Relaxed surfaces of Mg4Rh4Pt3Ge6 (Pm-3n)

Miller indices refer to the conventional cell with roughly a = 8.2 Å. A slab's termination, or an adsorbate's site, needn't be the most stable one. Unless it was free, the lattice is the bulk crystal's, which may come from another functional.

A (111) slab (48 Ge, 32 Mg, 24 Pt and 32 Rh atoms), relaxed in RPBE with the first 95 atoms held:
136
Lattice="11.652 0 0 0 20.1819 0 0 0 23.8538" pbc="T T F"
Rh 11.65 0.002 6.306
Mg 5.831 3.36 6.833
Ge 1.834 5.556 6.818
Ge 9.753 5.684 6.821
Ge 0.072 8.895 6.818
Mg 11.647 13.46 6.835
Ge 7.68 15.693 6.816
Ge 3.895 15.813 6.813
Ge 5.897 18.991 6.816
Pt 4.451 0.79 7.176
Rh 7.285 0.799 7.174
Mg 11.639 3.343 7.197
Rh 2.867 3.36 7.168
Pt 8.749 3.447 7.176
Pt 4.276 5.807 7.183
Rh 7.337 5.895 7.17
Mg 2.905 8.375 7.226
Mg 8.767 8.412 7.224
Rh 1.464 10.883 7.163
Pt 10.294 10.89 7.182
Mg 5.806 13.502 7.228
Rh 8.702 13.493 7.17
Pt 2.895 13.572 7.184
Pt 10.117 15.945 7.175
Rh 1.478 16.02 7.169
Mg 2.925 18.513 7.201
Mg 8.739 18.49 7.2
Ge 1.893 1.068 7.348
Ge 9.768 1.096 7.345
Ge 5.813 7.859 7.322
Ge 3.92 11.217 7.324
Ge 7.754 11.192 7.321
Ge 11.634 18.012 7.348
Rh 0.002 6.73 8.174
Rh 5.824 16.816 8.16
Ge 4.024 2.323 9.206
Ge 7.628 2.323 9.206
Ge 5.826 5.444 9.206
Ge 1.802 12.414 9.206
Ge 9.85 12.414 9.206
Ge 0 15.535 9.206
Mg 0 0 9.488
Rh 2.913 0 9.488
Mg 5.826 0 9.488
Pt 8.739 0 9.488
Pt 1.457 2.523 9.488
Rh 10.196 2.523 9.488
Mg 2.913 5.045 9.488
Mg 8.739 5.045 9.488
Rh 4.37 7.568 9.488
Pt 7.283 7.568 9.488
Mg 0 10.091 9.488
Pt 2.913 10.091 9.488
Mg 5.826 10.091 9.488
Rh 8.739 10.091 9.488
Rh 4.37 12.614 9.488
Pt 7.283 12.614 9.488
Mg 2.913 15.136 9.488
Mg 8.739 15.136 9.488
Pt 1.457 17.659 9.488
Rh 10.196 17.659 9.488
Ge 0 4.647 9.769
Ge 1.802 7.767 9.769
Ge 9.85 7.767 9.769
Ge 5.826 14.738 9.769
Ge 4.024 17.858 9.769
Ge 7.628 17.858 9.769
Rh 5.826 3.364 10.677
Rh 0 13.455 10.677
Ge 0 2.08 11.584
Ge 4.024 9.051 11.584
Ge 7.628 9.051 11.584
Ge 5.826 12.171 11.584
Ge 1.802 19.142 11.584
Ge 9.85 19.142 11.584
Mg 2.913 1.682 11.866
Mg 8.739 1.682 11.866
Rh 1.457 4.205 11.866
Pt 10.196 4.205 11.866
Mg 0 6.727 11.866
Pt 2.913 6.727 11.866
Mg 5.826 6.727 11.866
Rh 8.739 6.727 11.866
Rh 1.457 9.25 11.866
Pt 10.196 9.25 11.866
Mg 2.913 11.773 11.866
Mg 8.739 11.773 11.866
Pt 4.37 14.295 11.866
Rh 7.283 14.295 11.866
Mg 0 16.818 11.866
Rh 2.913 16.818 11.866
Mg 5.826 16.818 11.866
Pt 8.739 16.818 11.866
Pt 4.37 19.341 11.866
Rh 7.283 19.341 11.866
Ge 5.818 1.307 12.203
Ge 4.042 4.409 12.211
Ge 7.623 4.387 12.209
Ge 11.64 11.388 12.209
Ge 1.785 14.477 12.203
Ge 9.875 14.491 12.2
Rh 0.002 0.003 13.188
Rh 5.824 10.089 13.175
Ge 1.907 5.601 14.031
Ge 9.723 5.625 14.034
Ge 0.013 8.96 14.033
Ge 3.932 15.75 14.005
Ge 7.711 15.721 14.009
Ge 5.844 18.989 14.006
Mg 0.021 3.317 14.127
Mg 2.918 8.443 14.13
Mg 8.712 8.405 14.131
Rh 4.339 0.793 14.202
Pt 7.368 0.868 14.192
Pt 2.922 3.241 14.188
Rh 8.788 3.319 14.206
Pt 7.183 5.94 14.189
Rh 4.36 5.951 14.215
Rh 10.129 10.915 14.207
Pt 1.559 11.005 14.188
Pt 8.722 13.367 14.191
Rh 2.969 13.453 14.203
Mg 5.839 13.478 14.157
Pt 1.376 16.037 14.191
Rh 10.194 16.029 14.196
Mg 2.901 18.487 14.154
Mg 8.738 18.509 14.155
Ge 1.922 1.001 14.545
Ge 9.806 1.118 14.542
Ge 5.754 7.935 14.541
Ge 7.715 11.13 14.536
Ge 4 11.257 14.539
Ge 11.582 18.018 14.541
Mg 5.831 3.36 14.572
Mg 11.646 13.457 14.574
Rh 5.828 16.816 15.045

A (111) slab with H added as an adsorbate (48 Ge, 1 H, 32 Mg, 24 Pt and 32 Rh atoms), relaxed in RPBE with the first 95 atoms held:
137
Lattice="11.652 0 0 0 20.1819 0 0 0 23.8538" pbc="T T F"
Rh 11.65 0.002 6.306
Mg 5.831 3.36 6.833
Ge 1.834 5.556 6.818
Ge 9.753 5.684 6.821
Ge 0.072 8.895 6.818
Mg 11.647 13.46 6.835
Ge 7.68 15.693 6.816
Ge 3.895 15.813 6.813
Ge 5.897 18.991 6.816
Pt 4.451 0.79 7.176
Rh 7.285 0.799 7.174
Mg 11.639 3.343 7.197
Rh 2.867 3.36 7.168
Pt 8.749 3.447 7.176
Pt 4.276 5.807 7.183
Rh 7.337 5.895 7.17
Mg 2.905 8.375 7.226
Mg 8.767 8.412 7.224
Rh 1.464 10.883 7.163
Pt 10.294 10.89 7.182
Mg 5.806 13.502 7.228
Rh 8.702 13.493 7.17
Pt 2.895 13.572 7.184
Pt 10.117 15.945 7.175
Rh 1.478 16.02 7.169
Mg 2.925 18.513 7.201
Mg 8.739 18.49 7.2
Ge 1.893 1.068 7.348
Ge 9.768 1.096 7.345
Ge 5.813 7.859 7.322
Ge 3.92 11.217 7.324
Ge 7.754 11.192 7.321
Ge 11.634 18.012 7.348
Rh 0.002 6.73 8.174
Rh 5.824 16.816 8.16
Ge 4.024 2.323 9.206
Ge 7.628 2.323 9.206
Ge 5.826 5.444 9.206
Ge 1.802 12.414 9.206
Ge 9.85 12.414 9.206
Ge 0 15.535 9.206
Mg 0 0 9.488
Rh 2.913 0 9.488
Mg 5.826 0 9.488
Pt 8.739 0 9.488
Pt 1.457 2.523 9.488
Rh 10.196 2.523 9.488
Mg 2.913 5.045 9.488
Mg 8.739 5.045 9.488
Rh 4.37 7.568 9.488
Pt 7.283 7.568 9.488
Mg 0 10.091 9.488
Pt 2.913 10.091 9.488
Mg 5.826 10.091 9.488
Rh 8.739 10.091 9.488
Rh 4.37 12.614 9.488
Pt 7.283 12.614 9.488
Mg 2.913 15.136 9.488
Mg 8.739 15.136 9.488
Pt 1.457 17.659 9.488
Rh 10.196 17.659 9.488
Ge 0 4.647 9.769
Ge 1.802 7.767 9.769
Ge 9.85 7.767 9.769
Ge 5.826 14.738 9.769
Ge 4.024 17.858 9.769
Ge 7.628 17.858 9.769
Rh 5.826 3.364 10.677
Rh 0 13.455 10.677
Ge 0 2.08 11.584
Ge 4.024 9.051 11.584
Ge 7.628 9.051 11.584
Ge 5.826 12.171 11.584
Ge 1.802 19.142 11.584
Ge 9.85 19.142 11.584
Mg 2.913 1.682 11.866
Mg 8.739 1.682 11.866
Rh 1.457 4.205 11.866
Pt 10.196 4.205 11.866
Mg 0 6.727 11.866
Pt 2.913 6.727 11.866
Mg 5.826 6.727 11.866
Rh 8.739 6.727 11.866
Rh 1.457 9.25 11.866
Pt 10.196 9.25 11.866
Mg 2.913 11.773 11.866
Mg 8.739 11.773 11.866
Pt 4.37 14.295 11.866
Rh 7.283 14.295 11.866
Mg 0 16.818 11.866
Rh 2.913 16.818 11.866
Mg 5.826 16.818 11.866
Pt 8.739 16.818 11.866
Pt 4.37 19.341 11.866
Rh 7.283 19.341 11.866
Ge 5.818 1.309 12.201
Ge 4.044 4.408 12.209
Ge 7.621 4.385 12.206
Ge 11.643 11.374 12.203
Ge 1.802 14.48 12.195
Ge 9.865 14.494 12.19
Rh 0.004 0.002 13.188
Rh 5.847 10.076 13.155
Ge 1.904 5.597 14.027
Ge 9.72 5.626 14.032
Ge -0.001 8.931 14.033
Ge 3.919 15.742 14.01
Ge 7.707 15.73 14.012
Ge 5.842 18.984 14.002
Mg 0.019 3.321 14.127
Mg 2.914 8.413 14.136
Mg 8.707 8.404 14.13
Rh 4.343 0.795 14.203
Pt 7.364 0.869 14.195
Pt 2.921 3.238 14.188
Rh 8.785 3.317 14.205
Rh 4.359 5.947 14.215
Pt 7.181 5.935 14.19
Rh 10.145 10.919 14.206
Pt 1.572 10.957 14.23
Rh 2.969 13.424 14.24
Pt 8.712 13.371 14.189
Mg 5.851 13.501 14.166
Pt 1.373 16.036 14.188
Rh 10.189 16.034 14.192
Mg 2.907 18.484 14.154
Mg 8.734 18.513 14.155
Ge 1.924 0.998 14.546
Ge 9.806 1.12 14.54
Ge 5.755 7.929 14.546
Ge 7.73 11.132 14.544
Ge 4.052 11.22 14.462
Mg 11.542 13.527 14.539
Ge 11.579 18.015 14.546
Mg 5.829 3.363 14.579
Rh 5.819 16.812 15.047
H 1.677 12.513 15.128

A (111) slab with H added as an adsorbate (48 Ge, 1 H, 32 Mg, 24 Pt and 32 Rh atoms), relaxed in RPBE with the first 95 atoms held:
137
Lattice="11.652 0 0 0 20.1819 0 0 0 23.8538" pbc="T T F"
Rh 11.65 0.002 6.306
Mg 5.831 3.36 6.833
Ge 1.834 5.556 6.818
Ge 9.753 5.684 6.821
Ge 0.072 8.895 6.818
Mg 11.647 13.46 6.835
Ge 7.68 15.693 6.816
Ge 3.895 15.813 6.813
Ge 5.897 18.991 6.816
Pt 4.451 0.79 7.176
Rh 7.285 0.799 7.174
Mg 11.639 3.343 7.197
Rh 2.867 3.36 7.168
Pt 8.749 3.447 7.176
Pt 4.276 5.807 7.183
Rh 7.337 5.895 7.17
Mg 2.905 8.375 7.226
Mg 8.767 8.412 7.224
Rh 1.464 10.883 7.163
Pt 10.294 10.89 7.182
Mg 5.806 13.502 7.228
Rh 8.702 13.493 7.17
Pt 2.895 13.572 7.184
Pt 10.117 15.945 7.175
Rh 1.478 16.02 7.169
Mg 2.925 18.513 7.201
Mg 8.739 18.49 7.2
Ge 1.893 1.068 7.348
Ge 9.768 1.096 7.345
Ge 5.813 7.859 7.322
Ge 3.92 11.217 7.324
Ge 7.754 11.192 7.321
Ge 11.634 18.012 7.348
Rh 0.002 6.73 8.174
Rh 5.824 16.816 8.16
Ge 4.024 2.323 9.206
Ge 7.628 2.323 9.206
Ge 5.826 5.444 9.206
Ge 1.802 12.414 9.206
Ge 9.85 12.414 9.206
Ge 0 15.535 9.206
Mg 0 0 9.488
Rh 2.913 0 9.488
Mg 5.826 0 9.488
Pt 8.739 0 9.488
Pt 1.457 2.523 9.488
Rh 10.196 2.523 9.488
Mg 2.913 5.045 9.488
Mg 8.739 5.045 9.488
Rh 4.37 7.568 9.488
Pt 7.283 7.568 9.488
Mg 0 10.091 9.488
Pt 2.913 10.091 9.488
Mg 5.826 10.091 9.488
Rh 8.739 10.091 9.488
Rh 4.37 12.614 9.488
Pt 7.283 12.614 9.488
Mg 2.913 15.136 9.488
Mg 8.739 15.136 9.488
Pt 1.457 17.659 9.488
Rh 10.196 17.659 9.488
Ge 0 4.647 9.769
Ge 1.802 7.767 9.769
Ge 9.85 7.767 9.769
Ge 5.826 14.738 9.769
Ge 4.024 17.858 9.769
Ge 7.628 17.858 9.769
Rh 5.826 3.364 10.677
Rh 0 13.455 10.677
Ge 0 2.08 11.584
Ge 4.024 9.051 11.584
Ge 7.628 9.051 11.584
Ge 5.826 12.171 11.584
Ge 1.802 19.142 11.584
Ge 9.85 19.142 11.584
Mg 2.913 1.682 11.866
Mg 8.739 1.682 11.866
Rh 1.457 4.205 11.866
Pt 10.196 4.205 11.866
Mg 0 6.727 11.866
Pt 2.913 6.727 11.866
Mg 5.826 6.727 11.866
Rh 8.739 6.727 11.866
Rh 1.457 9.25 11.866
Pt 10.196 9.25 11.866
Mg 2.913 11.773 11.866
Mg 8.739 11.773 11.866
Pt 4.37 14.295 11.866
Rh 7.283 14.295 11.866
Mg 0 16.818 11.866
Rh 2.913 16.818 11.866
Mg 5.826 16.818 11.866
Pt 8.739 16.818 11.866
Pt 4.37 19.341 11.866
Rh 7.283 19.341 11.866
Ge 5.819 1.295 12.189
Ge 4.031 4.42 12.202
Ge 7.635 4.399 12.203
Ge 11.64 11.393 12.208
Ge 1.783 14.476 12.202
Ge 9.878 14.491 12.2
Rh 0.003 0.008 13.186
Rh 5.824 10.111 13.155
Ge 1.916 5.599 14.035
Ge 9.749 5.625 14.035
Ge 0.01 8.956 14.031
Ge 3.932 15.749 14.003
Ge 7.71 15.72 14.007
Ge 5.845 18.98 14.006
Mg 0.022 3.325 14.127
Mg 2.894 8.447 14.136
Mg 8.735 8.415 14.138
Rh 4.343 0.788 14.201
Pt 7.37 0.858 14.193
Pt 2.926 3.242 14.185
Rh 8.78 3.321 14.204
Pt 7.216 5.974 14.233
Rh 10.131 10.916 14.204
Pt 1.557 11.003 14.187
Pt 8.726 13.369 14.191
Rh 2.962 13.454 14.201
Mg 5.839 13.476 14.157
Pt 1.375 16.036 14.193
Rh 10.195 16.029 14.196
Mg 2.9 18.483 14.154
Mg 8.741 18.505 14.155
Rh 4.384 5.962 14.251
Ge 1.927 1.002 14.546
Ge 9.806 1.123 14.541
Mg 5.824 3.237 14.531
Ge 5.756 7.996 14.465
Ge 7.72 11.136 14.544
Ge 3.994 11.261 14.547
Ge 11.583 18.02 14.541
Mg 11.646 13.458 14.582
Rh 5.827 16.809 15.05
H 5.816 5.292 15.134

A (111) slab with H added as an adsorbate (48 Ge, 1 H, 32 Mg, 24 Pt and 32 Rh atoms), relaxed in RPBE with the first 95 atoms held:
137
Lattice="11.652 0 0 0 20.1819 0 0 0 23.8538" pbc="T T F"
Rh 11.65 0.002 6.306
Mg 5.831 3.36 6.833
Ge 1.834 5.556 6.818
Ge 9.753 5.684 6.821
Ge 0.072 8.895 6.818
Mg 11.647 13.46 6.835
Ge 7.68 15.693 6.816
Ge 3.895 15.813 6.813
Ge 5.897 18.991 6.816
Pt 4.451 0.79 7.176
Rh 7.285 0.799 7.174
Mg 11.639 3.343 7.197
Rh 2.867 3.36 7.168
Pt 8.749 3.447 7.176
Pt 4.276 5.807 7.183
Rh 7.337 5.895 7.17
Mg 2.905 8.375 7.226
Mg 8.767 8.412 7.224
Rh 1.464 10.883 7.163
Pt 10.294 10.89 7.182
Mg 5.806 13.502 7.228
Rh 8.702 13.493 7.17
Pt 2.895 13.572 7.184
Pt 10.117 15.945 7.175
Rh 1.478 16.02 7.169
Mg 2.925 18.513 7.201
Mg 8.739 18.49 7.2
Ge 1.893 1.068 7.348
Ge 9.768 1.096 7.345
Ge 5.813 7.859 7.322
Ge 3.92 11.217 7.324
Ge 7.754 11.192 7.321
Ge 11.634 18.012 7.348
Rh 0.002 6.73 8.174
Rh 5.824 16.816 8.16
Ge 4.024 2.323 9.206
Ge 7.628 2.323 9.206
Ge 5.826 5.444 9.206
Ge 1.802 12.414 9.206
Ge 9.85 12.414 9.206
Ge 0 15.535 9.206
Mg 0 0 9.488
Rh 2.913 0 9.488
Mg 5.826 0 9.488
Pt 8.739 0 9.488
Pt 1.457 2.523 9.488
Rh 10.196 2.523 9.488
Mg 2.913 5.045 9.488
Mg 8.739 5.045 9.488
Rh 4.37 7.568 9.488
Pt 7.283 7.568 9.488
Mg 0 10.091 9.488
Pt 2.913 10.091 9.488
Mg 5.826 10.091 9.488
Rh 8.739 10.091 9.488
Rh 4.37 12.614 9.488
Pt 7.283 12.614 9.488
Mg 2.913 15.136 9.488
Mg 8.739 15.136 9.488
Pt 1.457 17.659 9.488
Rh 10.196 17.659 9.488
Ge 0 4.647 9.769
Ge 1.802 7.767 9.769
Ge 9.85 7.767 9.769
Ge 5.826 14.738 9.769
Ge 4.024 17.858 9.769
Ge 7.628 17.858 9.769
Rh 5.826 3.364 10.677
Rh 0 13.455 10.677
Ge 0 2.08 11.584
Ge 4.024 9.051 11.584
Ge 7.628 9.051 11.584
Ge 5.826 12.171 11.584
Ge 1.802 19.142 11.584
Ge 9.85 19.142 11.584
Mg 2.913 1.682 11.866
Mg 8.739 1.682 11.866
Rh 1.457 4.205 11.866
Pt 10.196 4.205 11.866
Mg 0 6.727 11.866
Pt 2.913 6.727 11.866
Mg 5.826 6.727 11.866
Rh 8.739 6.727 11.866
Rh 1.457 9.25 11.866
Pt 10.196 9.25 11.866
Mg 2.913 11.773 11.866
Mg 8.739 11.773 11.866
Pt 4.37 14.295 11.866
Rh 7.283 14.295 11.866
Mg 0 16.818 11.866
Rh 2.913 16.818 11.866
Mg 5.826 16.818 11.866
Pt 8.739 16.818 11.866
Pt 4.37 19.341 11.866
Rh 7.283 19.341 11.866
Ge 5.821 1.307 12.204
Ge 4.044 4.408 12.209
Ge 7.639 4.397 12.186
Ge 11.641 11.39 12.208
Ge 1.784 14.476 12.203
Ge 9.876 14.49 12.199
Rh 0.01 0.008 13.182
Rh 5.824 10.091 13.174
Ge 1.911 5.605 14.031
Ge 9.749 5.641 14.028
Ge 0.012 8.956 14.03
Ge 7.711 15.717 14.009
Ge 3.93 15.752 14.004
Ge 5.828 18.98 14.011
Mg 0.037 3.343 14.13
Mg 2.917 8.444 14.131
Mg 8.715 8.414 14.132
Rh 4.354 0.803 14.195
Pt 7.403 0.816 14.202
Pt 2.935 3.245 14.187
Rh 4.365 5.948 14.214
Pt 7.21 5.963 14.19
Rh 10.134 10.918 14.207
Pt 1.557 11.005 14.19
Pt 8.724 13.365 14.193
Rh 2.966 13.454 14.204
Mg 5.838 13.48 14.158
Pt 1.374 16.038 14.193
Rh 10.197 16.026 14.193
Mg 2.892 18.491 14.153
Mg 8.744 18.49 14.161
Rh 8.712 3.354 14.277
Ge 9.832 1.145 14.497
Ge 5.755 7.933 14.529
Ge 7.716 11.129 14.536
Ge 3.999 11.258 14.536
Ge 11.581 18.019 14.548
Ge 1.934 1.012 14.555
Mg 5.809 3.393 14.567
Mg 11.648 13.458 14.583
Rh 5.829 16.809 15.051
H 7.733 3.29 15.57

A (111) slab with OH added as an adsorbate (48 Ge, 1 H, 32 Mg, 1 O, 24 Pt and 32 Rh atoms), relaxed in RPBE with the first 95 atoms held:
138
Lattice="11.652 0 0 0 20.1819 0 0 0 23.8538" pbc="T T F"
Rh 11.65 0.002 6.306
Mg 5.831 3.36 6.833
Ge 1.834 5.556 6.818
Ge 9.753 5.684 6.821
Ge 0.072 8.895 6.818
Mg 11.647 13.46 6.835
Ge 7.68 15.693 6.816
Ge 3.895 15.813 6.813
Ge 5.897 18.991 6.816
Pt 4.451 0.79 7.176
Rh 7.285 0.799 7.174
Mg 11.639 3.343 7.197
Rh 2.867 3.36 7.168
Pt 8.749 3.447 7.176
Pt 4.276 5.807 7.183
Rh 7.337 5.895 7.17
Mg 2.905 8.375 7.226
Mg 8.767 8.412 7.224
Rh 1.464 10.883 7.163
Pt 10.294 10.89 7.182
Mg 5.806 13.502 7.228
Rh 8.702 13.493 7.17
Pt 2.895 13.572 7.184
Pt 10.117 15.945 7.175
Rh 1.478 16.02 7.169
Mg 2.925 18.513 7.201
Mg 8.739 18.49 7.2
Ge 1.893 1.068 7.348
Ge 9.768 1.096 7.345
Ge 5.813 7.859 7.322
Ge 3.92 11.217 7.324
Ge 7.754 11.192 7.321
Ge 11.634 18.012 7.348
Rh 0.002 6.73 8.174
Rh 5.824 16.816 8.16
Ge 4.024 2.323 9.206
Ge 7.628 2.323 9.206
Ge 5.826 5.444 9.206
Ge 1.802 12.414 9.206
Ge 9.85 12.414 9.206
Ge 0 15.535 9.206
Mg 0 0 9.488
Rh 2.913 0 9.488
Mg 5.826 0 9.488
Pt 8.739 0 9.488
Pt 1.457 2.523 9.488
Rh 10.196 2.523 9.488
Mg 2.913 5.045 9.488
Mg 8.739 5.045 9.488
Rh 4.37 7.568 9.488
Pt 7.283 7.568 9.488
Mg 0 10.091 9.488
Pt 2.913 10.091 9.488
Mg 5.826 10.091 9.488
Rh 8.739 10.091 9.488
Rh 4.37 12.614 9.488
Pt 7.283 12.614 9.488
Mg 2.913 15.136 9.488
Mg 8.739 15.136 9.488
Pt 1.457 17.659 9.488
Rh 10.196 17.659 9.488
Ge 0 4.647 9.769
Ge 1.802 7.767 9.769
Ge 9.85 7.767 9.769
Ge 5.826 14.738 9.769
Ge 4.024 17.858 9.769
Ge 7.628 17.858 9.769
Rh 5.826 3.364 10.677
Rh 0 13.455 10.677
Ge 0 2.08 11.584
Ge 4.024 9.051 11.584
Ge 7.628 9.051 11.584
Ge 5.826 12.171 11.584
Ge 1.802 19.142 11.584
Ge 9.85 19.142 11.584
Mg 2.913 1.682 11.866
Mg 8.739 1.682 11.866
Rh 1.457 4.205 11.866
Pt 10.196 4.205 11.866
Mg 0 6.727 11.866
Pt 2.913 6.727 11.866
Mg 5.826 6.727 11.866
Rh 8.739 6.727 11.866
Rh 1.457 9.25 11.866
Pt 10.196 9.25 11.866
Mg 2.913 11.773 11.866
Mg 8.739 11.773 11.866
Pt 4.37 14.295 11.866
Rh 7.283 14.295 11.866
Mg 0 16.818 11.866
Rh 2.913 16.818 11.866
Mg 5.826 16.818 11.866
Pt 8.739 16.818 11.866
Pt 4.37 19.341 11.866
Rh 7.283 19.341 11.866
Ge 5.828 1.318 12.181
Ge 4.043 4.412 12.213
Ge 7.624 4.39 12.208
Ge 11.64 11.389 12.206
Ge 1.779 14.46 12.183
Ge 9.858 14.494 12.197
Rh 0.001 0.007 13.179
Rh 5.823 10.087 13.175
Ge 3.904 15.712 13.94
Ge 1.902 5.609 14.029
Ge 9.721 5.639 14.034
Ge 11.648 8.971 14.034
Ge 5.875 19.013 13.955
Mg 0.024 3.33 14.129
Mg 2.908 8.442 14.132
Mg 8.697 8.424 14.13
Ge 7.623 15.792 14.059
Rh 4.372 0.851 14.163
Pt 7.38 0.887 14.188
Pt 2.911 3.25 14.193
Rh 8.794 3.329 14.21
Pt 7.182 5.947 14.192
Rh 4.357 5.953 14.219
Rh 10.118 10.941 14.202
Pt 1.553 10.996 14.193
Rh 2.95 13.434 14.199
Pt 8.69 13.411 14.197
Mg 5.833 13.484 14.16
Pt 1.324 15.985 14.157
Rh 10.152 16.023 14.187
Mg 8.76 18.524 14.153
Mg 3.004 18.446 14.443
Ge 1.941 0.988 14.509
Ge 9.818 1.131 14.54
Ge 5.748 7.94 14.539
Ge 7.703 11.166 14.534
Ge 3.998 11.25 14.543
Ge 11.576 18.001 14.516
Mg 5.834 3.381 14.577
Mg 11.619 13.451 14.575
Rh 5.673 16.874 15.102
O 3.941 17.857 16.105
H 3.513 17.211 16.69

A (111) slab with OH added as an adsorbate (48 Ge, 1 H, 32 Mg, 1 O, 24 Pt and 32 Rh atoms), relaxed in RPBE with the first 95 atoms held:
138
Lattice="11.652 0 0 0 20.1819 0 0 0 23.8538" pbc="T T F"
Rh 11.65 0.002 6.306
Mg 5.831 3.36 6.833
Ge 1.834 5.556 6.818
Ge 9.753 5.684 6.821
Ge 0.072 8.895 6.818
Mg 11.647 13.46 6.835
Ge 7.68 15.693 6.816
Ge 3.895 15.813 6.813
Ge 5.897 18.991 6.816
Pt 4.451 0.79 7.176
Rh 7.285 0.799 7.174
Mg 11.639 3.343 7.197
Rh 2.867 3.36 7.168
Pt 8.749 3.447 7.176
Pt 4.276 5.807 7.183
Rh 7.337 5.895 7.17
Mg 2.905 8.375 7.226
Mg 8.767 8.412 7.224
Rh 1.464 10.883 7.163
Pt 10.294 10.89 7.182
Mg 5.806 13.502 7.228
Rh 8.702 13.493 7.17
Pt 2.895 13.572 7.184
Pt 10.117 15.945 7.175
Rh 1.478 16.02 7.169
Mg 2.925 18.513 7.201
Mg 8.739 18.49 7.2
Ge 1.893 1.068 7.348
Ge 9.768 1.096 7.345
Ge 5.813 7.859 7.322
Ge 3.92 11.217 7.324
Ge 7.754 11.192 7.321
Ge 11.634 18.012 7.348
Rh 0.002 6.73 8.174
Rh 5.824 16.816 8.16
Ge 4.024 2.323 9.206
Ge 7.628 2.323 9.206
Ge 5.826 5.444 9.206
Ge 1.802 12.414 9.206
Ge 9.85 12.414 9.206
Ge 0 15.535 9.206
Mg 0 0 9.488
Rh 2.913 0 9.488
Mg 5.826 0 9.488
Pt 8.739 0 9.488
Pt 1.457 2.523 9.488
Rh 10.196 2.523 9.488
Mg 2.913 5.045 9.488
Mg 8.739 5.045 9.488
Rh 4.37 7.568 9.488
Pt 7.283 7.568 9.488
Mg 0 10.091 9.488
Pt 2.913 10.091 9.488
Mg 5.826 10.091 9.488
Rh 8.739 10.091 9.488
Rh 4.37 12.614 9.488
Pt 7.283 12.614 9.488
Mg 2.913 15.136 9.488
Mg 8.739 15.136 9.488
Pt 1.457 17.659 9.488
Rh 10.196 17.659 9.488
Ge 0 4.647 9.769
Ge 1.802 7.767 9.769
Ge 9.85 7.767 9.769
Ge 5.826 14.738 9.769
Ge 4.024 17.858 9.769
Ge 7.628 17.858 9.769
Rh 5.826 3.364 10.677
Rh 0 13.455 10.677
Ge 0 2.08 11.584
Ge 4.024 9.051 11.584
Ge 7.628 9.051 11.584
Ge 5.826 12.171 11.584
Ge 1.802 19.142 11.584
Ge 9.85 19.142 11.584
Mg 2.913 1.682 11.866
Mg 8.739 1.682 11.866
Rh 1.457 4.205 11.866
Pt 10.196 4.205 11.866
Mg 0 6.727 11.866
Pt 2.913 6.727 11.866
Mg 5.826 6.727 11.866
Rh 8.739 6.727 11.866
Rh 1.457 9.25 11.866
Pt 10.196 9.25 11.866
Mg 2.913 11.773 11.866
Mg 8.739 11.773 11.866
Pt 4.37 14.295 11.866
Rh 7.283 14.295 11.866
Mg 0 16.818 11.866
Rh 2.913 16.818 11.866
Mg 5.826 16.818 11.866
Pt 8.739 16.818 11.866
Pt 4.37 19.341 11.866
Rh 7.283 19.341 11.866
Ge 11.598 11.387 12.129
Ge 5.82 1.309 12.2
Ge 4.042 4.405 12.197
Ge 7.627 4.387 12.206
Ge 1.798 14.475 12.214
Ge 9.869 14.495 12.2
Rh 5.787 10.098 13.159
Rh 0.012 20.175 13.189
Ge 1.946 5.586 14.034
Ge 9.769 5.62 14.036
Ge 0.072 9.048 14.022
Ge 7.716 15.731 14.015
Ge 3.95 15.766 14.002
Ge 5.855 18.985 14.001
Mg 0.033 3.326 14.129
Mg 8.778 8.387 14.136
Pt 1.435 11.272 14.085
Rh 4.351 0.789 14.205
Pt 7.375 0.869 14.195
Pt 2.94 3.232 14.185
Rh 8.795 3.314 14.202
Rh 4.419 5.93 14.189
Pt 7.233 5.929 14.199
Mg 2.936 8.371 14.245
Rh 10.111 10.917 14.202
Pt 8.703 13.371 14.2
Mg 5.843 13.515 14.174
Pt 1.395 16.037 14.2
Rh 10.195 16.033 14.198
Mg 2.914 18.491 14.154
Mg 8.746 18.514 14.153
Rh 2.995 13.47 14.281
Ge 1.931 0.996 14.548
Ge 9.819 1.12 14.537
Ge 5.825 7.929 14.495
Ge 7.698 11.125 14.526
Ge 4.007 11.208 14.543
Ge 11.593 18.009 14.544
Mg 5.851 3.358 14.576
Mg 11.569 13.544 14.615
Rh 5.837 16.826 15.061
O 3.436 9.674 15.78
H 2.721 9.985 16.367
